Relaxed structures: Fd-3m Si(100) on Aem2 Bi2TeO5(100)

3 cells of Si(100) on 1 of Bi2TeO5(100), with [001] along [001]; the film is strained by +1.2% and +0.9% in the plane and −0.9% along its normal. The learned potential PET-MAD placed the film on the substrate, for up to three pairs of terminations. DFT then relaxed up to 6 Å on each side of the interface, with the rest of the substrate held and the rest of the film rigid, and the same atoms of each slab alone.

The interface (Bi16H6O40Si51Te8), relaxed in r2SCAN+rVV10:
121
Lattice="5.4944 0 0 2.7472 8.2197 0 0 0 60.48" pbc="T T F"
O 1.599 2.393 7.137
O 7.108 5.812 7.139
Bi 5.737 4.11 7.72
Te 2.973 1.324 7.833
Te 2.977 6.899 7.832
O 4.063 2.601 8.675
O 4.079 5.635 8.678
O 2.122 0.672 9.365
O 7.615 7.555 9.359
O 6.392 4.103 9.657
Bi 2.832 4.109 10.697
Bi 5.724 1.394 10.822
Bi 5.724 6.827 10.823
O 1.771 2.643 11.874
O 7.265 5.577 11.874
O 1.351 0 12.083
O 4.098 0 12.083
O 4.518 2.643 12.293
O 4.518 5.577 12.293
Bi 2.979 1.397 13.346
Bi 2.979 6.823 13.346
Bi 5.573 4.11 13.472
O 3.633 4.11 14.493
O 4.872 0.735 14.815
O 4.872 7.485 14.815
O 1.323 2.611 15.495
O 6.817 5.608 15.495
Te 5.772 1.31 16.339
Te 5.772 6.91 16.339
Bi 2.903 4.11 16.422
O 4.426 2.386 17.087
O 4.426 5.833 17.087
O 1.679 2.386 18.601
O 7.174 5.833 18.601
Te 3.025 1.31 19.349
Bi 5.65 4.11 19.266
Te 3.025 6.91 19.349
O 4.07 2.611 20.193
O 4.07 5.608 20.193
O 2.125 0.735 20.873
O 7.62 7.485 20.873
O 6.38 4.11 21.195
Bi 2.825 4.11 22.216
Bi 5.727 1.397 22.342
Bi 5.727 6.823 22.342
O 1.771 2.643 23.395
O 7.265 5.577 23.395
O 1.351 0 23.605
O 4.098 0 23.605
O 4.513 2.671 23.728
O 4.559 5.632 23.921
Bi 2.915 6.907 24.833
Bi 3.018 1.48 24.913
Bi 5.584 4.071 24.969
O 3.621 3.794 25.963
O 4.85 0.8 26.296
O 4.545 8.022 26.683
O 6.85 5.532 26.944
O 1.335 2.582 27.057
Te 0.62 0.898 27.654
Bi 2.793 4.098 27.822
Te 5.447 6.065 28.241
O 3.111 6.816 29.022
O 3.695 2.099 29.12
Si 6.3 5 30.518
Si 2.66 6.591 30.538
Si 3.249 1.736 30.575
Si 1.662 3.081 31.681
Si 4.46 0.16 31.785
Si 4.467 5.758 31.826
Si 5.829 1.639 33.064
Si 3.121 4.326 33.131
Si 5.771 7.149 33.192
Si 1.683 0.308 34.494
Si 4.472 2.976 34.477
Si 7.207 5.74 34.453
Si 3.082 1.638 35.821
Si 5.829 4.378 35.821
Si 3.082 7.118 35.821
Si 4.456 0.268 37.167
Si 1.708 3.008 37.167
Si 4.456 5.748 37.167
Si 5.829 1.638 38.514
Si 3.082 4.378 38.514
Si 5.829 7.118 38.514
Si 1.708 0.268 39.86
Si 4.456 3.008 39.86
Si 7.203 5.748 39.86
Si 3.082 1.638 41.206
Si 5.829 4.378 41.206
Si 3.082 7.118 41.206
Si 4.456 0.268 42.552
Si 1.708 3.008 42.552
Si 4.456 5.748 42.552
Si 5.829 1.638 43.898
Si 3.082 4.378 43.898
Si 5.829 7.118 43.898
Si 1.708 0.268 45.244
Si 4.456 3.008 45.244
Si 7.203 5.748 45.244
Si 3.082 1.638 46.591
Si 5.829 4.378 46.591
Si 3.082 7.118 46.591
Si 4.458 0.271 47.933
Si 1.711 3.01 47.933
Si 4.458 5.75 47.933
Si 5.85 1.623 49.279
Si 3.102 4.363 49.279
Si 5.85 7.103 49.279
Si 1.731 0.252 50.625
Si 4.478 2.992 50.625
Si 7.225 5.732 50.625
Si 2.878 1.85 51.906
Si 5.625 4.59 51.906
Si 2.878 7.33 51.906
H 4.587 0.145 52.144
H 1.84 2.885 52.144
H 4.587 5.625 52.144
H 3.288 1.438 53.273
H 6.035 4.177 53.273
H 3.288 6.917 53.273

The strained slab of Fd-3m Si(100) alone (H6Si51), relaxed in r2SCAN+rVV10:
57
Lattice="5.4944 0 0 2.7472 8.2197 0 0 0 35.84" pbc="T T F"
Si 2.511 6.635 6.521
Si 3.644 2.219 6.779
Si 5.186 3.862 6.916
Si 4.37 5.904 7.73
Si 4.595 0.305 7.772
Si 1.706 3.065 7.788
Si 5.843 7.192 9.095
Si 5.908 1.653 9.188
Si 3.03 4.484 9.159
Si 1.756 0.299 10.535
Si 4.467 3.073 10.47
Si 7.181 5.844 10.514
Si 3.094 1.7 11.857
Si 5.841 4.44 11.857
Si 3.094 7.18 11.857
Si 4.467 0.33 13.203
Si 1.72 3.07 13.203
Si 4.467 5.81 13.203
Si 5.841 1.7 14.549
Si 3.094 4.44 14.549
Si 5.841 7.18 14.549
Si 1.72 0.33 15.895
Si 4.467 3.07 15.895
Si 7.214 5.81 15.895
Si 3.094 1.7 17.241
Si 5.841 4.44 17.241
Si 3.094 7.18 17.241
Si 4.467 0.33 18.587
Si 1.72 3.07 18.587
Si 4.467 5.81 18.587
Si 5.841 1.7 19.934
Si 3.094 4.44 19.934
Si 5.841 7.18 19.934
Si 1.72 0.33 21.28
Si 4.467 3.07 21.28
Si 7.214 5.81 21.28
Si 3.094 1.7 22.626
Si 5.841 4.44 22.626
Si 3.094 7.18 22.626
Si 4.47 0.332 23.968
Si 1.722 3.072 23.968
Si 4.47 5.812 23.968
Si 5.861 1.685 25.314
Si 3.114 4.425 25.314
Si 5.861 7.164 25.314
Si 1.743 0.314 26.661
Si 4.49 3.054 26.661
Si 7.237 5.794 26.661
Si 2.889 1.912 27.941
Si 5.637 4.652 27.941
Si 2.889 7.391 27.941
H 4.599 0.207 28.179
H 1.852 2.947 28.179
H 4.599 5.687 28.179
H 3.299 1.499 29.308
H 6.046 4.239 29.308
H 3.299 6.979 29.308
